Relaxed structures from a DFT study of these cases, among others:
- a parallel bilayer of Bi2Se3 on InSe in AbbA BcAbC stacking; sites lettered from the bottom, anions in capitals, strained to a common lattice
- a parallel bilayer of Bi2Se3 on InSe in AbbA CaBcA stacking; sites lettered from the bottom, anions in capitals, strained to a common lattice
- a parallel bilayer of Bi2Se3 on InSe midway between AbbA BcAbC and AbbA CaBcA stacking; sites lettered from the bottom, anions in capitals, strained to a common lattice
- a parallel bilayer of Bi2Se3 on InSe in AbbA AbCaB stacking; sites lettered from the bottom, anions in capitals, strained to a common lattice
- a parallel bilayer of Bi2Se3 on InSe sliding from AbbA BcAbC to AbbA CaBcA stacking; sites lettered from the bottom, anions in capitals, strained to a common lattice
- a parallel bilayer of Bi2Se3 on InSe with its upper layer shifted 1/6 of the cell's long diagonal from AbbA AbCaB stacking; sites lettered from the bottom, anions in capitals, strained to a common lattice
- a parallel bilayer of Bi2Se3 on InSe with its upper layer shifted 5/12 of the cell's long diagonal from AbbA AbCaB stacking; sites lettered from the bottom, anions in capitals, strained to a common lattice
- a parallel bilayer of Bi2Se3 on InSe with its upper layer shifted 7/12 of the cell's long diagonal from AbbA AbCaB stacking; sites lettered from the bottom, anions in capitals, strained to a common lattice

They can include metastable forms, forms that only their symmetry keeps from distorting, and reference structures, such as a clean host or a free molecule. Many lattices were held, and may come from another functional.

A free-standing sheet (2 Bi, 2 In and 5 Se atoms), relaxed in r2SCAN+rVV10:
9
Lattice="3.526 -2.0357 0 3.526 2.0357 0 0 0 30" pbc="T T F"
Se 0 0 6.902
In 2.351 0 8.145
In 2.351 0 10.937
Se 0 0 12.183
Se 0 0 15.97
Bi 2.351 0 17.563
Se 4.701 0 19.531
Bi 0 0 21.501
Se 2.351 0 23.09

A free-standing sheet (2 Bi, 2 In and 5 Se atoms), relaxed in r2SCAN+rVV10 with the layers' lateral shift held:
9
Lattice="3.526 -2.0357 0 3.526 2.0357 0 0 0 30" pbc="T T F"
Se 0.026 0 7.075
In 2.378 0 8.319
In 2.327 0 11.11
Se 7.022 0 12.355
Se 1.191 0 15.813
Bi 3.53 0 17.406
Se 5.879 0 19.374
Bi 1.162 0 21.343
Se 3.517 0 22.932

A free-standing sheet (2 Bi, 2 In and 5 Se atoms), relaxed in r2SCAN+rVV10:
9
Lattice="3.526 -2.0357 0 3.526 2.0357 0 0 0 30" pbc="T T F"
Se 0 0 7.287
In 2.351 0 8.53
In 2.351 0 11.322
Se 0 0 12.565
Se 2.351 0 15.582
Bi 4.701 0 17.173
Se 0 0 19.14
Bi 2.351 0 21.11
Se 4.701 0 22.699

A free-standing sheet (2 Bi, 2 In and 5 Se atoms), relaxed in r2SCAN+rVV10 with the layers' lateral shift held:
9
Lattice="3.526 -2.0357 0 3.526 2.0357 0 0 0 30" pbc="T T F"
Se 7.038 0 7.251
In 2.336 0 8.494
In 2.365 0 11.286
Se 0.014 0 12.53
Se 2.931 0 15.626
Bi 5.292 0 17.218
Se 0.584 0 19.186
Bi 2.944 0 21.156
Se 5.29 0 22.745

A free-standing sheet (2 Bi, 2 In and 5 Se atoms), relaxed in r2SCAN+rVV10 with the layers' lateral shift held:
9
Lattice="3.526 -2.0357 0 3.526 2.0357 0 0 0 30" pbc="T T F"
Se 7.049 0 7.222
In 2.347 0 8.465
In 2.355 0 11.257
Se 0.002 0 12.501
Se 3.527 0 15.655
Bi 5.885 0 17.247
Se 1.172 0 19.215
Bi 3.524 0 21.185
Se 5.873 0 22.774

A free-standing sheet (2 Bi, 2 In and 5 Se atoms), relaxed in r2SCAN+rVV10 with the layers' lateral shift held:
9
Lattice="3.526 -2.0357 0 3.526 2.0357 0 0 0 30" pbc="T T F"
Se 0.01 0 7.256
In 2.36 0 8.499
In 2.343 0 11.291
Se 7.04 0 12.535
Se 4.122 0 15.622
Bi 6.472 0 17.214
Se 1.761 0 19.182
Bi 4.106 0 21.152
Se 6.457 0 22.742

A free-standing sheet (2 Bi, 2 In and 5 Se atoms), relaxed in r2SCAN+rVV10:
9
Lattice="3.526 -2.0357 0 3.526 2.0357 0 0 0 30" pbc="T T F"
Se 0 0 7.292
In 2.351 0 8.535
In 2.351 0 11.327
Se 0 0 12.57
Se 4.701 0 15.577
Bi 0 0 17.168
Se 2.351 0 19.136
Bi 4.701 0 21.106
Se 0 0 22.695

A free-standing sheet (2 Bi, 2 In and 5 Se atoms), relaxed in r2SCAN+rVV10 with the layers' lateral shift held:
9
Lattice="3.526 -2.0357 0 3.526 2.0357 0 0 0 30" pbc="T T F"
Se 7.028 0 7.076
In 2.326 0 8.319
In 2.371 0 11.111
Se 0.028 0 12.356
Se 5.86 0 15.813
Bi 1.167 0 17.405
Se 3.525 0 19.373
Bi 5.891 0 21.343
Se 1.186 0 22.932

A free-standing sheet (2 Bi, 2 In and 5 Se atoms), relaxed in rev-vdW-DF2:
9
Lattice="3.5455 -2.047 0 3.5455 2.047 0 0 0 30" pbc="T T F"
Se 0 0 6.912
In 2.364 0 8.179
In 2.364 0 10.987
Se 0 0 12.26
Se 0 0 15.931
Bi 2.364 0 17.544
Se 4.727 0 19.514
Bi 0 0 21.487
Se 2.364 0 23.093

A free-standing sheet (2 Bi, 2 In and 5 Se atoms), relaxed in rev-vdW-DF2 with the layers' lateral shift held:
9
Lattice="3.5455 -2.047 0 3.5455 2.047 0 0 0 30" pbc="T T F"
Se 0.03 0 7.08
In 2.395 0 8.346
In 2.336 0 11.154
Se 7.057 0 12.426
Se 1.198 0 15.778
Bi 3.549 0 17.391
Se 5.913 0 19.361
Bi 1.167 0 21.333
Se 3.537 0 22.94

A free-standing sheet (2 Bi, 2 In and 5 Se atoms), relaxed in rev-vdW-DF2:
9
Lattice="3.5455 -2.047 0 3.5455 2.047 0 0 0 30" pbc="T T F"
Se 0 0 7.299
In 2.364 0 8.565
In 2.364 0 11.373
Se 0 0 12.645
Se 2.364 0 15.54
Bi 4.727 0 17.151
Se 0 0 19.121
Bi 2.364 0 21.093
Se 4.727 0 22.699

A free-standing sheet (2 Bi, 2 In and 5 Se atoms), relaxed in rev-vdW-DF2 with the layers' lateral shift held:
9
Lattice="3.5455 -2.047 0 3.5455 2.047 0 0 0 30" pbc="T T F"
Se 7.074 0 7.27
In 2.346 0 8.536
In 2.38 0 11.344
Se 0.018 0 12.616
Se 2.947 0 15.58
Bi 5.322 0 17.192
Se 0.588 0 19.162
Bi 2.96 0 21.133
Se 5.32 0 22.74

A free-standing sheet (2 Bi, 2 In and 5 Se atoms), relaxed in rev-vdW-DF2 with the layers' lateral shift held:
9
Lattice="3.5455 -2.047 0 3.5455 2.047 0 0 0 30" pbc="T T F"
Se 7.088 0 7.234
In 2.361 0 8.5
In 2.368 0 11.308
Se 0.001 0 12.58
Se 3.547 0 15.614
Bi 5.917 0 17.226
Se 1.179 0 19.196
Bi 3.544 0 21.169
Se 5.905 0 22.775

A free-standing sheet (2 Bi, 2 In and 5 Se atoms), relaxed in rev-vdW-DF2 with the layers' lateral shift held:
9
Lattice="3.5455 -2.047 0 3.5455 2.047 0 0 0 30" pbc="T T F"
Se 0.012 0 7.275
In 2.375 0 8.541
In 2.355 0 11.349
Se 7.076 0 12.62
Se 4.146 0 15.576
Bi 6.51 0 17.188
Se 1.771 0 19.158
Bi 4.128 0 21.13
Se 6.492 0 22.736

A free-standing sheet (2 Bi, 2 In and 5 Se atoms), relaxed in rev-vdW-DF2:
9
Lattice="3.5455 -2.047 0 3.5455 2.047 0 0 0 30" pbc="T T F"
Se 0 0 7.307
In 2.364 0 8.573
In 2.364 0 11.381
Se 0 0 12.652
Se 4.727 0 15.533
Bi 0 0 17.145
Se 2.364 0 19.115
Bi 4.727 0 21.087
Se 0 0 22.693

A free-standing sheet (2 Bi, 2 In and 5 Se atoms), relaxed in rev-vdW-DF2 with the layers' lateral shift held:
9
Lattice="3.5455 -2.047 0 3.5455 2.047 0 0 0 30" pbc="T T F"
Se 7.063 0 7.082
In 2.335 0 8.348
In 2.388 0 11.156
Se 0.032 0 12.429
Se 5.892 0 15.776
Bi 1.173 0 17.389
Se 3.544 0 19.36
Bi 5.925 0 21.332
Se 1.193 0 22.938

A free-standing sheet (2 Bi, 2 In and 5 Se atoms), relaxed in optB86b-vdW:
9
Lattice="3.5357 -2.0413 0 3.5357 2.0413 0 0 0 30" pbc="T T F"
Se 0 0 6.911
In 2.357 0 8.182
In 2.357 0 10.984
Se 0 0 12.261
Se 0 0 15.926
Bi 2.357 0 17.542
Se 4.714 0 19.513
Bi 0 0 21.485
Se 2.357 0 23.095

A free-standing sheet (2 Bi, 2 In and 5 Se atoms), relaxed in optB86b-vdW with the layers' lateral shift held:
9
Lattice="3.5357 -2.0413 0 3.5357 2.0413 0 0 0 30" pbc="T T F"
Se 0.032 0 7.076
In 2.39 0 8.347
In 2.328 0 11.148
Se 7.036 0 12.425
Se 1.195 0 15.775
Bi 3.54 0 17.391
Se 5.896 0 19.362
Bi 1.164 0 21.335
Se 3.527 0 22.944

A free-standing sheet (2 Bi, 2 In and 5 Se atoms), relaxed in optB86b-vdW:
9
Lattice="3.5357 -2.0413 0 3.5357 2.0413 0 0 0 30" pbc="T T F"
Se 0 0 7.292
In 2.357 0 8.563
In 2.357 0 11.364
Se 0 0 12.64
Se 2.357 0 15.54
Bi 4.714 0 17.154
Se 0 0 19.125
Bi 2.357 0 21.097
Se 4.714 0 22.707

A free-standing sheet (2 Bi, 2 In and 5 Se atoms), relaxed in optB86b-vdW with the layers' lateral shift held:
9
Lattice="3.5357 -2.0413 0 3.5357 2.0413 0 0 0 30" pbc="T T F"
Se 7.054 0 7.264
In 2.339 0 8.535
In 2.374 0 11.337
Se 0.018 0 12.612
Se 2.939 0 15.579
Bi 5.307 0 17.194
Se 0.586 0 19.164
Bi 2.952 0 21.136
Se 5.305 0 22.746

A free-standing sheet (2 Bi, 2 In and 5 Se atoms), relaxed in optB86b-vdW with the layers' lateral shift held:
9
Lattice="3.5357 -2.0413 0 3.5357 2.0413 0 0 0 30" pbc="T T F"
Se 7.069 0 7.227
In 2.354 0 8.498
In 2.362 0 11.3
Se 0.001 0 12.576
Se 3.537 0 15.613
Bi 5.9 0 17.229
Se 1.176 0 19.199
Bi 3.534 0 21.172
Se 5.889 0 22.782

A free-standing sheet (2 Bi, 2 In and 5 Se atoms), relaxed in optB86b-vdW with the layers' lateral shift held:
9
Lattice="3.5357 -2.0413 0 3.5357 2.0413 0 0 0 30" pbc="T T F"
Se 0.012 0 7.269
In 2.369 0 8.539
In 2.348 0 11.341
Se 7.056 0 12.616
Se 4.134 0 15.575
Bi 6.492 0 17.191
Se 1.766 0 19.161
Bi 4.116 0 21.133
Se 6.474 0 22.743

A free-standing sheet (2 Bi, 2 In and 5 Se atoms), relaxed in optB86b-vdW:
9
Lattice="3.5357 -2.0413 0 3.5357 2.0413 0 0 0 30" pbc="T T F"
Se 0 0 7.3
In 2.357 0 8.57
In 2.357 0 11.373
Se 0 0 12.648
Se 4.714 0 15.532
Bi 0 0 17.148
Se 2.357 0 19.118
Bi 4.714 0 21.091
Se 0 0 22.701

A free-standing sheet (2 Bi, 2 In and 5 Se atoms), relaxed in optB86b-vdW with the layers' lateral shift held:
9
Lattice="3.5357 -2.0413 0 3.5357 2.0413 0 0 0 30" pbc="T T F"
Se 7.042 0 7.077
In 2.327 0 8.348
In 2.383 0 11.15
Se 0.034 0 12.427
Se 5.875 0 15.774
Bi 1.169 0 17.39
Se 3.535 0 19.361
Bi 5.909 0 21.334
Se 1.19 0 22.943

A free-standing sheet (2 Bi, 2 In and 5 Se atoms), relaxed in LDA:
9
Lattice="3.4814 -2.01 0 3.4814 2.01 0 0 0 30" pbc="T T F"
Se 0 0 7.073
In 2.321 0 8.315
In 2.321 0 11.062
Se 0 0 12.312
Se 0 0 15.871
Bi 2.321 0 17.473
Se 4.642 0 19.412
Bi 0 0 21.353
Se 2.321 0 22.944

A free-standing sheet (2 Bi, 2 In and 5 Se atoms), relaxed in LDA with the layers' lateral shift held:
9
Lattice="3.4814 -2.01 0 3.4814 2.01 0 0 0 30" pbc="T T F"
Se 0.026 0 7.243
In 2.347 0 8.485
In 2.297 0 11.232
Se 6.935 0 12.482
Se 1.172 0 15.716
Bi 3.483 0 17.318
Se 5.806 0 19.257
Bi 1.15 0 21.199
Se 3.476 0 22.79

A free-standing sheet (2 Bi, 2 In and 5 Se atoms), relaxed in LDA:
9
Lattice="3.4814 -2.01 0 3.4814 2.01 0 0 0 30" pbc="T T F"
Se 0 0 7.488
In 2.321 0 8.73
In 2.321 0 11.477
Se 0 0 12.729
Se 2.321 0 15.456
Bi 4.642 0 17.059
Se 0 0 18.999
Bi 2.321 0 20.94
Se 4.642 0 22.532

A free-standing sheet (2 Bi, 2 In and 5 Se atoms), relaxed in LDA with the layers' lateral shift held:
9
Lattice="3.4814 -2.01 0 3.4814 2.01 0 0 0 30" pbc="T T F"
Se 6.944 0 7.457
In 2.302 0 8.699
In 2.34 0 11.445
Se 0.019 0 12.695
Se 2.894 0 15.499
Bi 5.227 0 17.102
Se 0.576 0 19.041
Bi 2.906 0 20.982
Se 5.223 0 22.574

A free-standing sheet (2 Bi, 2 In and 5 Se atoms), relaxed in LDA with the layers' lateral shift held:
9
Lattice="3.4814 -2.01 0 3.4814 2.01 0 0 0 30" pbc="T T F"
Se 6.958 0 7.419
In 2.316 0 8.661
In 2.327 0 11.408
Se 0.003 0 12.659
Se 3.483 0 15.534
Bi 5.812 0 17.138
Se 1.157 0 19.077
Bi 3.479 0 21.018
Se 5.797 0 22.609

A free-standing sheet (2 Bi, 2 In and 5 Se atoms), relaxed in LDA with the layers' lateral shift held:
9
Lattice="3.4814 -2.01 0 3.4814 2.01 0 0 0 30" pbc="T T F"
Se 0.011 0 7.46
In 2.332 0 8.702
In 2.313 0 11.449
Se 6.949 0 12.7
Se 4.071 0 15.496
Bi 6.392 0 17.099
Se 1.739 0 19.038
Bi 4.053 0 20.98
Se 6.374 0 22.572

A free-standing sheet (2 Bi, 2 In and 5 Se atoms), relaxed in LDA:
9
Lattice="3.4814 -2.01 0 3.4814 2.01 0 0 0 30" pbc="T T F"
Se 0 0 7.498
In 2.321 0 8.74
In 2.321 0 11.486
Se 0 0 12.738
Se 4.642 0 15.448
Bi 0 0 17.052
Se 2.321 0 18.991
Bi 4.642 0 20.933
Se 0 0 22.525

A free-standing sheet (2 Bi, 2 In and 5 Se atoms), relaxed in LDA with the layers' lateral shift held:
9
Lattice="3.4814 -2.01 0 3.4814 2.01 0 0 0 30" pbc="T T F"
Se 6.94 0 7.244
In 2.298 0 8.486
In 2.34 0 11.232
Se 0.026 0 12.483
Se 5.79 0 15.715
Bi 1.154 0 17.318
Se 3.48 0 19.257
Bi 5.814 0 21.198
Se 1.169 0 22.79

A free-standing sheet (2 Bi, 2 In and 5 Se atoms), relaxed in r2SCAN+rVV10 with the layers' lateral shift held:
9
Lattice="3.526 -2.0357 0 3.526 2.0357 0 0 0 30" pbc="T T F"
Se 3.524 2.008 7.151
In 2.348 -0.029 8.394
In 2.354 0.025 11.186
Se 3.527 -2.004 12.431
Se 3.527 0.491 15.715
Bi 5.883 0.501 17.307
Se 1.172 0.507 19.275
Bi 3.525 0.526 21.245
Se 5.873 0.52 22.835
